Relaxed structures: I4/mmm Ba2ZrO4(001) on Fm-3m LiCl(100)

4 cells of Ba2ZrO4(001) on 5 of LiCl(100), with [100] along [01-3]; the film is strained by −3.9% and −3.9% in the plane and +3.1% along its normal. The learned potential PET-MAD placed the film on the substrate, for up to three pairs of terminations. DFT then relaxed up to 6 Å on each side of the interface, with the rest of the substrate held and the rest of the film rigid, and the same atoms of each slab alone.

The interface (24 Ba, 40 Cl, 40 Li, 48 O and 12 Zr atoms), relaxed in r2SCAN+rVV10:
164
Lattice="3.5939 7.1879 0 -7.1879 3.5939 0 0 0 53.76" pbc="T T F"
Cl -3.591 3.591 7.266
Cl 0.003 3.591 7.266
Cl -3.591 7.185 7.266
Cl 0.003 7.185 7.266
Cl -3.591 10.779 7.266
Li -1.794 1.8 7.442
Li -5.388 5.394 7.442
Li -1.794 5.394 7.442
Li 1.8 5.394 7.442
Li -1.794 8.988 7.442
Li -7.179 3.6 9.807
Li -3.585 3.6 9.807
Li 0.009 3.6 9.807
Li -3.585 7.194 9.807
Li 0.009 7.194 9.807
Cl -1.797 1.794 9.873
Cl -5.391 5.388 9.873
Cl -1.797 5.388 9.873
Cl 1.797 5.388 9.873
Cl -1.797 8.982 9.873
Cl 0 0 12.391
Li -1.797 1.797 12.391
Cl -3.594 3.594 12.391
Cl 0 3.594 12.391
Li -5.391 5.391 12.391
Li -1.797 5.391 12.391
Li 1.797 5.391 12.391
Cl -3.594 7.188 12.391
Cl 0 7.188 12.391
Li -1.797 8.985 12.391
Li 0 0 14.932
Cl -1.797 1.797 14.932
Li -3.594 3.594 14.932
Li 0 3.594 14.932
Cl -5.391 5.391 14.932
Cl -1.797 5.391 14.932
Cl 1.797 5.391 14.932
Li -3.594 7.188 14.932
Li 0 7.188 14.932
Cl -1.797 8.985 14.932
Cl 0 0 17.474
Li -1.797 1.797 17.474
Cl -3.594 3.594 17.474
Cl 0 3.594 17.474
Li -5.391 5.391 17.474
Li -1.797 5.391 17.474
Li 1.797 5.391 17.474
Cl -3.594 7.188 17.474
Cl 0 7.188 17.474
Li -1.797 8.985 17.474
Li 0 0 20.015
Cl -1.797 1.797 20.015
Li -3.594 3.594 20.015
Li 0 3.594 20.015
Cl -5.391 5.391 20.015
Cl -1.797 5.391 20.015
Cl 1.797 5.391 20.015
Li -3.594 7.188 20.015
Li 0 7.188 20.015
Cl -1.797 8.985 20.015
Cl -3.591 3.591 22.522
Cl -0.008 3.578 22.543
Cl -3.591 7.193 22.522
Cl -0.019 0.022 22.552
Li -1.872 1.841 22.578
Li -5.313 5.331 22.614
Li -1.846 5.326 22.597
Li 1.761 5.409 22.592
Cl -0.033 7.192 22.58
Li -1.756 9.056 22.604
Li 0.008 0.031 24.92
Li 0.1 3.491 24.896
Li -3.62 7.251 24.852
Li -0.136 7.221 25.004
Cl 1.733 5.389 25.123
Cl -1.787 1.785 25.227
Cl -5.331 5.426 25.207
Cl -1.908 8.981 25.189
Cl -1.762 5.394 25.262
Li -3.114 3.704 26.389
O -3.13 3.716 28.218
O 0.486 1.948 28.426
Ba -0.356 4.689 28.37
Ba -4.042 6.466 28.359
O -1.256 7.334 28.414
Ba 1.439 8.192 28.405
Ba -2.235 9.988 28.379
O 2.313 5.535 28.463
O -1.117 3.233 30.445
O -2.588 5.72 30.423
Zr 0.498 1.946 30.493
Zr -3.099 3.74 30.486
O -5.077 4.254 30.46
Zr 2.301 5.53 30.544
O 0.312 6.047 30.53
O -5.399 7.136 30.524
Zr -1.295 7.329 30.489
O -2.898 8.608 30.531
O -0.016 8.947 30.477
O 2.823 7.519 30.552
O -3.091 3.749 32.617
Ba -0.395 4.621 32.64
Ba -3.977 6.435 32.635
Ba 1.383 8.226 32.642
Ba -2.201 10.042 32.634
O 0.496 1.951 32.691
O 2.299 5.527 32.718
O -1.3 7.319 32.684
O -0.402 4.633 35.321
O -3.996 6.43 35.321
O 1.395 8.227 35.321
O -2.199 10.024 35.321
Ba 0.497 1.941 35.413
Ba -3.097 3.738 35.413
Ba 2.294 5.535 35.413
Ba -1.3 7.332 35.413
O -1.298 2.837 37.486
O 1.395 3.736 37.484
O -4.892 4.634 37.486
Zr -0.402 4.635 37.484
O -2.199 5.533 37.484
Zr -3.995 6.432 37.484
O 0.499 6.431 37.486
O 3.192 7.33 37.484
O -3.095 8.228 37.486
Zr 1.395 8.229 37.484
O -0.402 9.127 37.484
Zr -2.199 10.026 37.484
Ba 0.497 1.942 39.555
Ba -3.097 3.739 39.555
O -0.402 4.635 39.649
Ba 2.294 5.536 39.555
O -3.996 6.432 39.649
Ba -1.3 7.333 39.555
O 1.395 8.229 39.649
O -2.199 10.026 39.649
O 0.496 1.945 42.217
O -3.098 3.742 42.217
O 2.293 5.539 42.217
O -1.301 7.336 42.217
Ba -0.405 4.639 42.316
Ba -3.999 6.436 42.316
Ba 1.392 8.233 42.316
Ba -2.202 10.03 42.316
Zr 0.494 1.943 44.402
O -1.311 2.828 44.4
Zr -3.1 3.74 44.402
O 1.384 3.743 44.404
O -4.905 4.625 44.4
O -2.21 5.54 44.404
Zr 2.291 5.537 44.402
O 0.486 6.422 44.4
Zr -1.303 7.334 44.402
O 3.181 7.337 44.404
O -3.108 8.219 44.4
O -0.413 9.134 44.404
O 0.497 1.942 46.515
O -3.097 3.739 46.515
Ba -0.401 4.644 46.452
O 2.294 5.536 46.515
Ba -3.995 6.441 46.452
O -1.3 7.333 46.515
Ba 1.396 8.238 46.452
Ba -2.198 10.034 46.452

The strained slab of I4/mmm Ba2ZrO4(001) alone (24 Ba, 48 O and 12 Zr atoms), relaxed in r2SCAN+rVV10:
84
Lattice="3.5939 7.1879 0 -7.1879 3.5939 0 0 0 32" pbc="T T F"
O -3.128 3.735 6.95
Ba -0.434 4.645 6.94
O 2.263 5.532 6.95
Ba -4.028 6.441 6.94
Ba 1.363 8.237 6.94
Ba -2.228 10.034 6.94
O 0.476 1.944 6.95
O -1.321 7.335 6.95
O -1.129 3.238 9.043
O 1.765 3.541 9.05
O -5.12 4.241 9.047
O -2.622 5.735 9.041
O 0.27 6.038 9.047
O 2.769 7.532 9.042
O -2.926 8.629 9.043
O -0.032 8.932 9.049
Zr 0.469 1.944 9.051
Zr -3.126 3.74 9.052
Zr 2.265 5.537 9.051
Zr -1.328 7.335 9.052
O 0.468 1.941 11.231
O -3.123 3.741 11.23
Ba -0.429 4.637 11.195
O 2.268 5.538 11.231
Ba -4.022 6.434 11.195
O -1.33 7.332 11.23
Ba 1.369 8.232 11.195
Ba -2.227 10.029 11.195
O -0.429 4.633 13.877
O -4.022 6.43 13.877
O 1.368 8.227 13.877
O -2.226 10.024 13.877
Ba 0.47 1.941 13.969
Ba -3.124 3.738 13.969
Ba 2.267 5.535 13.969
Ba -1.327 7.332 13.969
O -1.325 2.838 16.041
O 1.369 3.737 16.04
O -4.919 4.635 16.041
Zr -0.428 4.635 16.04
O -2.225 5.534 16.04
Zr -4.022 6.432 16.04
O 0.472 6.432 16.041
O 3.166 7.33 16.04
O -3.122 8.228 16.041
Zr 1.368 8.229 16.04
O -0.429 9.127 16.04
Zr -2.226 10.026 16.04
Ba 0.47 1.942 18.111
Ba -3.124 3.739 18.111
Ba 2.267 5.536 18.111
Ba -1.327 7.333 18.111
O -0.429 4.635 18.205
O -4.022 6.432 18.205
O 1.369 8.229 18.205
O -2.225 10.026 18.205
O 0.469 1.945 20.773
O -3.125 3.742 20.773
O 2.266 5.539 20.773
O -1.328 7.336 20.773
Ba -0.432 4.639 20.871
Ba -4.026 6.436 20.871
Ba 1.365 8.233 20.871
Ba -2.229 10.03 20.871
Zr 0.467 1.943 22.958
O -1.338 2.829 22.956
Zr -3.127 3.74 22.958
O 1.357 3.743 22.959
O -4.932 4.625 22.956
O -2.237 5.54 22.959
Zr 2.264 5.537 22.958
O 0.459 6.423 22.956
Zr -1.33 7.334 22.958
O 3.154 7.337 22.959
O -3.135 8.22 22.956
O -0.44 9.134 22.959
Ba -0.428 4.644 25.008
Ba -4.021 6.441 25.008
Ba 1.369 8.238 25.008
Ba -2.224 10.035 25.008
O 0.47 1.942 25.071
O -3.124 3.739 25.071
O 2.267 5.536 25.071
O -1.327 7.333 25.071
